Relaxed structures from a DFT study of a neutral Y atom on Al's site in H-covered AlN(0001)-2×2 with N adatoms

They can include metastable forms, forms that only their symmetry keeps from distorting, and reference structures, such as a clean host or a free molecule. Many lattices were held, and may come from another functional. Learned potentials proposed many of the starting structures, and made any amorphous part.

A slab (59 Al, 3 B, 9 F, 15 H, 63 N and 1 Y atoms), relaxed in r2SCAN+rVV10 with the first 45 atoms held:
150
Lattice="10.7519 0 0 -5.3759 9.3114 0 0 0 27.5" pbc="T T F"
F 0.502 0.077 6
F 2.504 1.078 6
F 7.746 1.948 6
F 5.878 3.181 6
F 7.88 4.182 6
F 2.37 5.052 6
F 0.502 6.285 6
F 2.504 7.286 6
F -3.006 8.156 6
B 1.792 0 6.457
B 7.168 3.104 6.457
B 1.792 6.208 6.457
H 7.168 0 6.987
H -0.896 1.552 6.987
H 4.48 1.552 6.987
H 1.792 3.104 6.987
H -0.896 4.656 6.987
H 4.48 4.656 6.987
H -3.584 6.208 6.987
H -0.896 7.76 6.987
H 4.48 7.76 6.987
N 1.792 0 7.997
N 7.168 0 7.997
N -0.896 1.552 7.997
N 4.48 1.552 7.997
N 1.792 3.104 7.997
N 7.168 3.104 7.997
N -0.896 4.656 7.997
N 4.48 4.656 7.997
N -3.584 6.208 7.997
N 1.792 6.208 7.997
N -0.896 7.76 7.997
N 4.48 7.76 7.997
Al 3.584 0 8.585
Al 8.96 0 8.585
Al 0.896 1.552 8.585
Al 6.272 1.552 8.585
Al -1.792 3.104 8.585
Al 3.584 3.104 8.585
Al 0.896 4.656 8.585
Al 6.272 4.656 8.585
Al -1.792 6.208 8.585
Al 3.584 6.208 8.585
Al -4.48 7.76 8.585
Al 0.896 7.76 8.585
N 3.59 0 10.469
N 8.961 0.001 10.463
N 6.268 1.545 10.468
N 0.892 1.558 10.477
N -1.783 3.103 10.469
N 3.583 3.104 10.462
N 0.893 4.648 10.468
N 6.268 4.662 10.477
N -1.792 6.207 10.461
N 3.592 6.208 10.468
N 0.892 7.766 10.477
N 6.269 7.754 10.469
Al 7.169 0.004 11.094
Al -0.898 1.554 11.099
Al 4.48 1.55 11.089
Al 1.792 3.106 11.099
Al 7.172 3.099 11.076
Al -0.894 4.653 11.089
Al 4.475 4.657 11.094
Al -3.583 6.212 11.094
Al 1.795 6.202 11.076
Al -0.901 7.761 11.094
Al 4.482 7.759 11.089
Al -3.583 9.309 11.081
N 7.175 0.009 12.975
N 4.478 1.553 12.962
N 9.849 1.551 12.982
N 1.797 3.109 12.982
N 7.174 3.095 12.965
N -0.895 4.655 12.963
N 4.469 4.654 12.974
N -3.577 6.217 12.974
N 1.797 6.198 12.965
N -0.907 7.759 12.974
N 4.481 7.762 12.963
N -3.581 9.306 12.973
Al 6.274 4.654 13.547
Al 0.897 7.758 13.547
Al 3.589 0.012 13.599
Al 0.897 1.551 13.572
Al 6.258 1.554 13.592
Al -1.786 3.115 13.599
Al 3.591 3.092 13.603
Al 0.884 4.657 13.599
Al -1.784 6.195 13.597
Al 3.59 6.221 13.592
Al 6.26 7.761 13.599
Al 3.591 9.3 13.604
N 0.897 1.552 15.436
N 6.273 4.655 15.4
N 0.897 7.759 15.4
N 3.6 0.02 15.489
N 6.243 1.552 15.481
N -1.782 3.127 15.49
N 3.6 3.084 15.492
N 0.872 4.659 15.49
N -1.776 6.182 15.484
N 3.599 6.234 15.481
N 6.248 7.757 15.49
N 3.595 9.288 15.492
Al 7.154 3.115 16.036
Al 4.499 4.663 16.034
Al 1.79 6.226 16.036
Al 7.166 6.189 16.035
Al -0.878 7.753 16.034
Al 1.778 9.3 16.034
Al 1.788 0.008 16.063
Al -0.886 1.553 16.063
Al 1.787 3.095 16.063
Al 4.476 1.552 16.204
Al -0.893 4.652 16.206
Al 4.483 7.763 16.205
N 9.771 1.553 17.889
N 7.103 3.132 17.878
N 1.835 3.18 17.889
N 4.538 4.7 17.876
N 7.177 6.137 17.877
N 1.802 6.279 17.878
N -0.838 7.717 17.876
N -3.539 9.236 17.889
N 1.727 9.284 17.876
N 4.464 1.553 18.342
N -0.887 4.642 18.342
N 4.489 7.775 18.342
Al 6.272 4.656 18.521
Al 0.897 7.76 18.521
Al 8.794 0.153 18.637
Al 6.424 1.552 18.65
Al 8.794 2.952 18.641
Al 3.537 3.326 18.637
Al 1.112 4.725 18.64
Al 3.509 6.077 18.649
Al -1.867 6.34 18.648
Al -4.264 7.691 18.637
Al -1.839 9.091 18.636
Y 0.896 1.554 19.008
N 8.013 1.551 19.846
N 2.716 4.701 19.846
N -2.663 7.719 19.847
H 6.272 4.657 20.149
H 0.896 7.761 20.149
H 7.995 1.551 20.861
H 2.726 4.718 20.861
H -2.649 7.693 20.861
H 0.841 1.612 21.083

A slab (59 Al, 3 B, 9 F, 15 H, 63 N and 1 Y atoms), relaxed in r2SCAN+rVV10 with the first 45 atoms held:
150
Lattice="10.7519 0 0 -5.3759 9.3114 0 0 0 27.5" pbc="T T F"
F 0.502 0.077 6
F 2.504 1.078 6
F 7.746 1.948 6
F 5.878 3.181 6
F 7.88 4.182 6
F 2.37 5.052 6
F 0.502 6.285 6
F 2.504 7.286 6
F -3.006 8.156 6
B 1.792 0 6.457
B 7.168 3.104 6.457
B 1.792 6.208 6.457
H 7.168 0 6.987
H -0.896 1.552 6.987
H 4.48 1.552 6.987
H 1.792 3.104 6.987
H -0.896 4.656 6.987
H 4.48 4.656 6.987
H -3.584 6.208 6.987
H -0.896 7.76 6.987
H 4.48 7.76 6.987
N 1.792 0 7.997
N 7.168 0 7.997
N -0.896 1.552 7.997
N 4.48 1.552 7.997
N 1.792 3.104 7.997
N 7.168 3.104 7.997
N -0.896 4.656 7.997
N 4.48 4.656 7.997
N -3.584 6.208 7.997
N 1.792 6.208 7.997
N -0.896 7.76 7.997
N 4.48 7.76 7.997
Al 3.584 0 8.585
Al 8.96 0 8.585
Al 0.896 1.552 8.585
Al 6.272 1.552 8.585
Al -1.792 3.104 8.585
Al 3.584 3.104 8.585
Al 0.896 4.656 8.585
Al 6.272 4.656 8.585
Al -1.792 6.208 8.585
Al 3.584 6.208 8.585
Al -4.48 7.76 8.585
Al 0.896 7.76 8.585
N 3.59 0.001 10.469
N 8.963 0.001 10.462
N 6.268 1.547 10.469
N 0.894 1.559 10.477
N -1.785 3.103 10.469
N 3.584 3.104 10.461
N 0.892 4.647 10.468
N 6.267 4.661 10.477
N -1.795 6.206 10.461
N 3.593 6.207 10.468
N 0.892 7.767 10.477
N 6.27 7.753 10.469
Al 7.171 0.007 11.09
Al -0.896 1.556 11.097
Al 4.48 1.552 11.09
Al 1.795 3.106 11.098
Al 7.17 3.102 11.081
Al -0.896 4.652 11.087
Al 4.476 4.654 11.098
Al 1.795 6.202 11.073
Al 7.165 6.209 11.097
Al -0.904 7.76 11.09
Al 4.483 7.758 11.088
Al -3.584 9.309 11.082
N 7.181 0.013 12.968
N -0.897 1.556 12.978
N 4.479 1.554 12.964
N 1.805 3.111 12.979
N 7.173 3.101 12.973
N 4.467 4.649 12.979
N -0.898 4.654 12.96
N 1.797 6.199 12.96
N 7.165 6.21 12.978
N -0.914 7.755 12.968
N 4.483 7.761 12.96
N -3.584 9.306 12.974
Al 0.894 7.763 13.526
Al 3.589 0.013 13.592
Al 0.904 1.56 13.57
Al 6.259 1.554 13.592
Al -1.785 3.114 13.6
Al 3.593 3.089 13.624
Al 0.884 4.653 13.588
Al 6.261 4.653 13.57
Al -1.794 6.189 13.592
Al 3.592 6.217 13.588
Al 6.26 7.759 13.6
Al 3.601 9.304 13.593
N 0.914 1.571 15.434
N 6.247 4.65 15.434
N 0.887 7.775 15.37
N 3.596 0.015 15.476
N 6.253 1.549 15.476
N -1.777 3.121 15.495
N 3.603 3.072 15.52
N 0.866 4.661 15.472
N -1.799 6.17 15.478
N 3.594 6.236 15.473
N 6.25 7.755 15.495
N 3.62 9.299 15.478
Al 1.793 0.013 16.032
Al 7.156 3.11 16.032
Al 1.774 6.239 15.986
Al -0.888 7.745 16.001
Al 1.801 9.297 16.002
Al -0.863 1.557 16.055
Al 1.799 3.124 16.091
Al 4.459 4.66 16.092
Al 7.147 6.182 16.055
Al 4.496 1.525 16.242
Al -0.896 4.657 16.2
Al 4.479 7.76 16.2
N 1.741 6.297 17.801
N -0.875 7.689 17.834
N 1.843 9.258 17.834
N 1.79 0.031 17.877
N -0.823 1.56 17.917
N 7.143 3.121 17.877
N 1.716 3.168 17.934
N 4.463 4.753 17.935
N 7.125 6.149 17.917
N 4.603 1.34 18.266
N -0.929 4.662 18.332
N 4.491 7.792 18.332
Al 0.948 1.58 18.484
Al 6.222 4.625 18.485
Al 0.876 7.795 18.456
Al 8.896 0.155 18.628
Al 6.502 1.488 18.593
Al 8.866 2.946 18.634
Al 1.031 4.773 18.632
Al 3.416 6.149 18.631
Al -1.894 6.341 18.628
Al -4.296 7.762 18.634
Al -1.851 9.08 18.593
Y 3.534 3.19 19.251
N 8.08 1.533 19.816
N -2.679 7.737 19.816
N 2.447 5.073 19.992
H 1.37 1.638 20.111
H 5.963 4.29 20.112
H 0.831 7.872 20.088
H 8.038 1.522 20.829
H -2.649 7.767 20.829
H 2.226 5.458 20.904

A slab (59 Al, 3 B, 9 F, 15 H, 63 N and 1 Y atoms), relaxed in r2SCAN+rVV10 with the first 45 atoms held:
150
Lattice="10.7519 0 0 -5.3759 9.3114 0 0 0 27.5" pbc="T T F"
F 0.502 0.077 6
F 2.504 1.078 6
F 7.746 1.948 6
F 5.878 3.181 6
F 7.88 4.182 6
F 2.37 5.052 6
F 0.502 6.285 6
F 2.504 7.286 6
F -3.006 8.156 6
B 1.792 0 6.457
B 7.168 3.104 6.457
B 1.792 6.208 6.457
H 7.168 0 6.987
H -0.896 1.552 6.987
H 4.48 1.552 6.987
H 1.792 3.104 6.987
H -0.896 4.656 6.987
H 4.48 4.656 6.987
H -3.584 6.208 6.987
H -0.896 7.76 6.987
H 4.48 7.76 6.987
N 1.792 0 7.997
N 7.168 0 7.997
N -0.896 1.552 7.997
N 4.48 1.552 7.997
N 1.792 3.104 7.997
N 7.168 3.104 7.997
N -0.896 4.656 7.997
N 4.48 4.656 7.997
N -3.584 6.208 7.997
N 1.792 6.208 7.997
N -0.896 7.76 7.997
N 4.48 7.76 7.997
Al 3.584 0 8.585
Al 8.96 0 8.585
Al 0.896 1.552 8.585
Al 6.272 1.552 8.585
Al -1.792 3.104 8.585
Al 3.584 3.104 8.585
Al 0.896 4.656 8.585
Al 6.272 4.656 8.585
Al -1.792 6.208 8.585
Al 3.584 6.208 8.585
Al -4.48 7.76 8.585
Al 0.896 7.76 8.585
N 8.963 0.001 10.463
N 6.27 1.545 10.471
N 0.889 1.559 10.472
N -1.781 3.104 10.468
N 3.583 3.105 10.464
N 0.891 4.652 10.468
N 6.269 4.665 10.473
N -1.794 6.205 10.462
N 3.589 6.21 10.468
N 6.267 7.749 10.469
N 0.894 7.763 10.472
N -1.785 9.31 10.471
Al 4.481 1.55 11.094
Al 9.852 1.554 11.101
Al 1.786 3.108 11.09
Al 7.174 3.106 11.071
Al -0.895 4.654 11.092
Al 4.479 4.663 11.09
Al -3.584 6.211 11.102
Al 1.794 6.204 11.083
Al -0.896 7.755 11.089
Al 4.481 7.758 11.093
Al -3.589 9.308 11.072
Al 1.796 9.31 11.09
N 4.48 1.553 12.974
N 9.846 1.551 12.99
N 1.782 3.112 12.965
N 7.181 3.11 12.954
N -0.896 4.657 12.97
N 4.478 4.669 12.965
N -3.578 6.216 12.989
N 1.797 6.2 12.98
N -0.898 7.744 12.964
N 4.48 7.761 12.97
N -3.596 9.303 12.955
N 1.807 9.305 12.965
Al 0.903 1.551 13.563
Al 6.285 1.554 13.57
Al -1.786 3.117 13.603
Al 3.579 3.113 13.575
Al 6.27 4.649 13.563
Al 0.882 4.657 13.602
Al -1.784 6.195 13.607
Al 3.591 6.221 13.603
Al 0.894 7.763 13.562
Al 6.258 7.761 13.603
Al -1.8 9.302 13.569
Al 3.592 9.298 13.607
N 0.915 1.552 15.433
N 6.411 1.553 15.414
N 3.516 3.223 15.418
N 6.264 4.64 15.433
N 0.887 7.775 15.433
N -1.862 9.191 15.414
N -1.751 3.133 15.505
N 0.852 4.677 15.505
N -1.787 6.158 15.508
N 3.588 6.257 15.505
N 6.227 7.739 15.505
N 3.625 9.283 15.508
Al -0.865 1.552 16.047
Al 1.777 6.235 16.047
Al 7.153 6.181 16.047
Al 1.771 3.129 16.054
Al 7.201 3.11 16.054
Al 4.47 4.687 16.054
Al -0.907 7.729 16.053
Al -3.605 9.287 16.054
Al 1.825 9.306 16.054
Al -0.895 4.655 16.219
Al 4.481 7.759 16.218
Y 4.481 1.55 16.489
N 1.836 0.037 17.924
N 7.114 0.021 17.923
N -0.84 1.553 17.894
N 1.836 3.068 17.924
N 7.115 3.085 17.924
N 4.49 4.601 17.923
N 7.14 6.16 17.894
N 1.765 6.257 17.895
N -0.886 7.817 17.923
N -0.895 4.657 18.34
N 4.48 7.76 18.339
Al 0.92 1.553 18.532
Al 6.26 4.636 18.532
Al 0.884 7.781 18.532
Al 8.872 0.171 18.646
Al 8.873 2.934 18.647
Al 1.088 4.665 18.647
Al 3.482 6.047 18.647
Al -1.894 6.37 18.646
Al -4.288 7.751 18.647
N 4.48 1.553 18.906
Al 6.471 1.554 18.898
Al 3.485 3.277 18.897
Al -1.891 9.141 18.898
N 8.135 1.553 19.895
N 2.653 4.718 19.895
N -2.723 7.699 19.895
H 0.91 1.552 20.166
H 6.266 4.644 20.166
H 0.889 7.772 20.166
H 8.239 1.553 20.904
H 2.603 4.807 20.904
H -2.773 7.61 20.904

A slab (59 Al, 3 B, 9 F, 15 H, 63 N and 1 Y atoms), relaxed in r2SCAN+rVV10 with the first 45 atoms held:
150
Lattice="10.7519 0 0 -5.3759 9.3114 0 0 0 27.5" pbc="T T F"
F 0.502 0.077 6
F 2.504 1.078 6
F 7.746 1.948 6
F 5.878 3.181 6
F 7.88 4.182 6
F 2.37 5.052 6
F 0.502 6.285 6
F 2.504 7.286 6
F -3.006 8.156 6
B 1.792 0 6.457
B 7.168 3.104 6.457
B 1.792 6.208 6.457
H 7.168 0 6.987
H -0.896 1.552 6.987
H 4.48 1.552 6.987
H 1.792 3.104 6.987
H -0.896 4.656 6.987
H 4.48 4.656 6.987
H -3.584 6.208 6.987
H -0.896 7.76 6.987
H 4.48 7.76 6.987
N 1.792 0 7.997
N 7.168 0 7.997
N -0.896 1.552 7.997
N 4.48 1.552 7.997
N 1.792 3.104 7.997
N 7.168 3.104 7.997
N -0.896 4.656 7.997
N 4.48 4.656 7.997
N -3.584 6.208 7.997
N 1.792 6.208 7.997
N -0.896 7.76 7.997
N 4.48 7.76 7.997
Al 3.584 0 8.585
Al 8.96 0 8.585
Al 0.896 1.552 8.585
Al 6.272 1.552 8.585
Al -1.792 3.104 8.585
Al 3.584 3.104 8.585
Al 0.896 4.656 8.585
Al 6.272 4.656 8.585
Al -1.792 6.208 8.585
Al 3.584 6.208 8.585
Al -4.48 7.76 8.585
Al 0.896 7.76 8.585
N 6.271 1.546 10.466
N 0.894 1.561 10.486
N -1.787 3.105 10.464
N 3.581 3.104 10.471
N 0.894 4.646 10.477
N 6.269 4.661 10.474
N -1.792 6.21 10.459
N 3.593 6.209 10.466
N 0.891 7.766 10.474
N 6.267 7.751 10.465
N -1.781 9.309 10.464
N 3.584 9.309 10.459
Al 7.169 0.003 11.093
Al 4.486 1.546 11.085
Al 9.845 1.554 11.088
Al 1.793 3.108 11.122
Al 7.17 3.1 11.079
Al -0.9 4.656 11.085
Al 4.479 4.662 11.093
Al -3.584 6.211 11.093
Al 1.797 6.208 11.075
Al -0.899 7.76 11.097
Al 4.481 7.758 11.091
Al -3.578 9.301 11.07
N 7.175 0.006 12.97
N 4.493 1.541 12.954
N 9.826 1.55 12.961
N 1.798 3.111 13.036
N 7.172 3.097 12.971
N -0.913 4.662 12.953
N 4.48 4.665 12.97
N -3.58 6.215 12.969
N 1.802 6.213 12.961
N -0.904 7.758 12.981
N 4.48 7.76 12.967
N -3.57 9.286 12.952
Al 0.874 1.51 13.532
Al 3.591 0.014 13.596
Al 6.271 1.549 13.6
Al -1.785 3.118 13.596
Al 3.636 3.09 13.594
Al 0.859 4.695 13.588
Al 6.28 4.658 13.56
Al -1.795 6.203 13.604
Al 3.588 6.218 13.602
Al 0.897 7.766 13.56
Al 6.259 7.753 13.598
Al 3.585 9.295 13.603
N 0.779 1.348 15.348
N 6.313 4.665 15.419
N 0.75 4.844 15.446
N 0.885 7.799 15.419
N 3.594 0.04 15.497
N 6.302 1.539 15.493
N -1.762 3.133 15.497
N 3.82 3.071 15.45
N -1.818 6.226 15.495
N 3.587 6.214 15.502
N 6.232 7.715 15.492
N 3.566 9.254 15.494
Al 9.822 1.506 16.042
Al 7.176 3.117 16.048
Al -0.888 7.773 16.047
Al -3.607 9.258 16.043
Al 4.552 4.666 16.056
Al 7.154 6.196 16.068
Al 1.765 6.274 16.056
Al 1.789 9.294 16.068
Al 4.558 1.538 16.216
Y 1.774 3.074 16.196
Al -0.946 4.716 16.216
Al 4.475 7.75 16.214
N 1.792 0.041 17.884
N -0.859 1.572 17.884
N 7.155 3.138 17.892
N 4.494 4.649 17.907
N 1.779 6.215 17.908
N 7.14 6.179 17.917
N -0.859 7.765 17.891
N 1.781 9.273 17.917
N 4.492 7.779 18.325
N 4.507 1.563 18.4
N 1.738 3.009 18.39
N -0.899 4.684 18.399
Al 6.266 4.648 18.532
Al 0.893 7.75 18.532
Al 8.879 0.175 18.668
Al 0.827 1.432 18.689
Al 6.475 1.556 18.675
Al 8.871 2.962 18.655
Al 3.517 6.09 18.659
Al -1.889 6.385 18.674
Al -4.288 7.777 18.669
Al -1.869 9.163 18.655
Al 3.534 3.303 18.849
Al 1.094 4.711 18.849
N 8.077 1.568 19.846
N -2.68 7.779 19.846
N 2.794 4.838 19.961
H 0.554 0.959 20.229
H 6.236 4.596 20.163
H 0.864 7.698 20.163
H 8.091 1.563 20.86
H -2.69 7.787 20.86
H 2.84 4.917 20.971

A slab (59 Al, 3 B, 9 F, 15 H, 63 N and 1 Y atoms), relaxed in r2SCAN+rVV10 with the first 45 atoms held:
150
Lattice="10.7519 0 0 -5.3759 9.3114 0 0 0 27.5" pbc="T T F"
F 0.502 0.077 6
F 2.504 1.078 6
F 7.746 1.948 6
F 5.878 3.181 6
F 7.88 4.182 6
F 2.37 5.052 6
F 0.502 6.285 6
F 2.504 7.286 6
F -3.006 8.156 6
B 1.792 0 6.457
B 7.168 3.104 6.457
B 1.792 6.208 6.457
H 7.168 0 6.987
H -0.896 1.552 6.987
H 4.48 1.552 6.987
H 1.792 3.104 6.987
H -0.896 4.656 6.987
H 4.48 4.656 6.987
H -3.584 6.208 6.987
H -0.896 7.76 6.987
H 4.48 7.76 6.987
N 1.792 0 7.997
N 7.168 0 7.997
N -0.896 1.552 7.997
N 4.48 1.552 7.997
N 1.792 3.104 7.997
N 7.168 3.104 7.997
N -0.896 4.656 7.997
N 4.48 4.656 7.997
N -3.584 6.208 7.997
N 1.792 6.208 7.997
N -0.896 7.76 7.997
N 4.48 7.76 7.997
Al 3.584 0 8.585
Al 8.96 0 8.585
Al 0.896 1.552 8.585
Al 6.272 1.552 8.585
Al -1.792 3.104 8.585
Al 3.584 3.104 8.585
Al 0.896 4.656 8.585
Al 6.272 4.656 8.585
Al -1.792 6.208 8.585
Al 3.584 6.208 8.585
Al -4.48 7.76 8.585
Al 0.896 7.76 8.585
N 8.961 0.001 10.462
N 0.879 1.544 10.466
N 6.29 1.541 10.457
N -1.784 3.104 10.475
N 3.585 3.103 10.509
N 0.88 4.665 10.458
N 6.287 4.666 10.466
N -1.793 6.207 10.461
N 3.584 6.227 10.458
N 0.893 7.765 10.484
N 6.268 7.753 10.476
N -1.792 9.291 10.457
Al 4.509 1.502 11.06
Al 9.843 1.552 11.104
Al 1.739 3.108 11.072
Al 7.169 3.101 11.082
Al -0.904 4.657 11.097
Al 4.502 4.704 11.072
Al -3.577 6.219 11.104
Al 1.795 6.202 11.085
Al -0.897 7.75 11.102
Al 4.483 7.767 11.098
Al -3.582 9.309 11.082
Al 1.801 9.307 11.102
N 4.608 1.331 12.89
N 1.557 3.114 12.91
N 4.588 4.864 12.91
N 1.806 0.012 12.984
N 9.798 1.544 12.991
N 7.151 3.098 12.984
N -0.944 4.666 12.976
N 1.808 6.181 12.99
N -3.548 6.253 12.991
N -0.889 7.707 12.988
N 4.496 7.807 12.976
N 1.834 9.279 12.988
Al 0.831 1.542 13.569
Al 6.309 1.498 13.604
Al 8.948 3.118 13.612
Al 0.818 4.668 13.615
Al 6.314 4.707 13.569
Al -1.786 6.195 13.626
Al 3.613 6.281 13.615
Al 0.906 7.742 13.57
Al -4.486 7.777 13.612
Al -1.763 9.253 13.604
Al 3.593 9.3 13.627
Y 3.597 3.081 13.654
N 0.899 1.568 15.438
N 6.257 4.662 15.437
N 0.898 7.756 15.433
N 3.603 0.032 15.508
N 6.235 1.552 15.508
N -1.789 3.133 15.51
N 0.868 4.649 15.524
N -1.782 6.189 15.52
N 3.604 6.229 15.524
N 6.246 7.772 15.51
N 3.596 9.293 15.52
N 3.595 3.086 15.842
Al 1.789 0.025 16.068
Al -0.889 1.561 16.069
Al 7.148 3.119 16.068
Al 1.786 6.218 16.075
Al 7.157 6.207 16.07
Al -0.881 7.762 16.07
Al 1.783 9.299 16.07
Al 1.746 3.092 16.182
Al -0.906 4.661 16.249
Al 4.514 4.69 16.182
Al 4.481 7.771 16.248
Al 4.496 1.525 16.343
N 1.778 0.047 17.913
N -0.874 1.566 17.91
N 7.135 3.14 17.914
N 1.772 6.243 17.921
N 7.146 6.196 17.911
N -0.865 7.773 17.914
N 1.766 9.292 17.914
N 1.716 3.077 18.02
N 4.542 4.709 18.019
N 4.486 1.544 18.424
N -0.915 4.674 18.375
N 4.475 7.786 18.375
Al 0.891 7.769 18.544
Al 0.863 1.531 18.592
Al 6.308 4.674 18.592
Al 8.859 0.177 18.676
Al 6.459 1.558 18.701
Al 8.854 2.954 18.676
Al 3.479 3.287 18.68
Al 1.06 4.685 18.727
Al 3.478 6.081 18.726
Al -1.894 6.384 18.676
Al -4.296 7.777 18.676
Al -1.889 9.153 18.701
N 8.062 1.562 19.866
N 2.663 4.701 19.901
N -2.694 7.768 19.866
H 0.806 1.416 20.216
H 6.435 4.666 20.216
H 0.893 7.764 20.175
H 8.072 1.563 20.88
H 2.675 4.682 20.915
H -2.7 7.759 20.88

A slab (59 Al, 3 B, 9 F, 15 H, 63 N and 1 Y atoms), relaxed in r2SCAN+rVV10 with the first 45 atoms held:
150
Lattice="10.7519 0 0 -5.3759 9.3114 0 0 0 27.5" pbc="T T F"
F 0.502 0.077 6
F 2.504 1.078 6
F 7.746 1.948 6
F 5.878 3.181 6
F 7.88 4.182 6
F 2.37 5.052 6
F 0.502 6.285 6
F 2.504 7.286 6
F -3.006 8.156 6
B 1.792 0 6.457
B 7.168 3.104 6.457
B 1.792 6.208 6.457
H 7.168 0 6.987
H -0.896 1.552 6.987
H 4.48 1.552 6.987
H 1.792 3.104 6.987
H -0.896 4.656 6.987
H 4.48 4.656 6.987
H -3.584 6.208 6.987
H -0.896 7.76 6.987
H 4.48 7.76 6.987
N 1.792 0 7.997
N 7.168 0 7.997
N -0.896 1.552 7.997
N 4.48 1.552 7.997
N 1.792 3.104 7.997
N 7.168 3.104 7.997
N -0.896 4.656 7.997
N 4.48 4.656 7.997
N -3.584 6.208 7.997
N 1.792 6.208 7.997
N -0.896 7.76 7.997
N 4.48 7.76 7.997
Al 3.584 0 8.585
Al 8.96 0 8.585
Al 0.896 1.552 8.585
Al 6.272 1.552 8.585
Al -1.792 3.104 8.585
Al 3.584 3.104 8.585
Al 0.896 4.656 8.585
Al 6.272 4.656 8.585
Al -1.792 6.208 8.585
Al 3.584 6.208 8.585
Al -4.48 7.76 8.585
Al 0.896 7.76 8.585
N 6.269 1.545 10.475
N 0.893 1.558 10.546
N -1.799 3.121 10.456
N 3.607 3.108 10.45
N 0.885 4.671 10.456
N 6.268 4.662 10.474
N -1.792 6.208 10.468
N 3.592 6.207 10.475
N 6.261 7.73 10.455
N 0.892 7.766 10.474
N -1.76 9.306 10.456
N 3.569 9.294 10.45
Al -3.546 9.246 11.047
Al 7.156 0 11.105
Al 4.481 1.55 11.095
Al 9.782 1.553 11.07
Al 7.158 3.104 11.087
Al 1.828 3.168 11.07
Al -0.894 4.653 11.095
Al 4.486 4.666 11.105
Al 1.798 6.217 11.087
Al 7.172 6.198 11.105
Al -0.89 7.751 11.105
Al 4.482 7.758 11.095
N 9.571 1.55 12.908
N 1.937 3.35 12.909
N -3.439 9.063 12.894
N 4.455 1.553 12.981
N 7.117 3.107 12.98
N -0.883 4.635 12.981
N 4.509 4.697 12.99
N 7.193 6.161 12.989
N 1.816 6.253 12.98
N -0.867 7.715 12.99
N 4.493 7.782 12.98
N 1.743 9.308 12.99
Y 0.899 1.548 13.502
Al 6.242 1.553 13.613
Al 3.641 3.148 13.617
Al 8.892 3.13 13.612
Al 0.908 4.728 13.612
Al 6.273 4.654 13.588
Al -1.775 6.179 13.617
Al 3.599 6.236 13.613
Al 6.285 7.69 13.611
Al 0.898 7.757 13.588
Al -1.736 9.266 13.611
Al 3.518 9.285 13.616
N 6.273 4.655 15.447
N 0.897 7.759 15.447
N 3.596 0.016 15.514
N 6.241 1.552 15.512
N -1.784 3.123 15.515
N 3.597 3.087 15.518
N 0.877 4.659 15.515
N -1.775 6.18 15.514
N 3.6 6.236 15.512
N 6.253 7.758 15.514
N 3.593 9.292 15.517
N 0.897 1.552 15.647
Al 9.845 1.552 16.134
Al 1.798 3.114 16.134
Al 7.155 3.114 16.079
Al 4.497 4.663 16.078
Al 1.791 6.225 16.079
Al 7.166 6.191 16.077
Al -0.88 7.754 16.077
Al -3.578 9.302 16.134
Al 1.779 9.301 16.078
Al 4.476 1.551 16.242
Al -0.893 4.651 16.242
Al 4.483 7.764 16.241
N 7.148 3.132 17.921
N 4.516 4.66 17.921
N 1.779 6.24 17.922
N 7.154 6.176 17.92
N -0.86 7.756 17.92
N 1.771 9.283 17.92
N 1.785 0.013 17.969
N -0.881 1.552 17.968
N 1.785 3.091 17.969
N 4.478 1.552 18.383
N -0.894 4.654 18.383
N 4.482 7.762 18.382
Al 6.273 4.656 18.548
Al 0.896 7.76 18.548
Al 0.896 1.552 18.553
Al 8.852 0.16 18.709
Al 6.449 1.552 18.685
Al 8.853 2.943 18.711
Al 3.5 3.277 18.71
Al 1.089 4.669 18.711
Al 3.496 6.054 18.686
Al -1.88 6.361 18.684
Al -4.287 7.746 18.71
Al -1.876 9.138 18.71
N 8.029 1.552 19.889
N 2.706 4.686 19.89
N -2.669 7.729 19.889
H 0.895 1.551 20.188
H 6.272 4.657 20.18
H 0.895 7.76 20.18
H 8.009 1.55 20.903
H 2.717 4.703 20.904
H -2.659 7.71 20.903
